Relaxed surfaces of LuTe (Fm-3m)

Miller indices refer to the conventional cell with roughly a = 6.0 Å. A slab's termination, or an adsorbate's site, needn't be the most stable one. Unless it was free, the lattice is the bulk crystal's, which may come from another functional.

A (100) slab (5 Lu and 5 Te atoms), relaxed in r2SCAN with the first 2 atoms held:
10
Lattice="4.2563 0 0 0 4.2563 0 0 0 27.2786" pbc="T T F"
Te 0 0 13.639
Lu 2.128 2.128 13.639
Te 0 0 6.989
Lu 2.128 2.128 7.78
Lu 0 0 10.04
Te 2.128 2.128 10.693
Te 2.128 2.128 16.586
Lu 0 0 17.239
Lu 2.128 2.128 19.499
Te 0 0 20.29
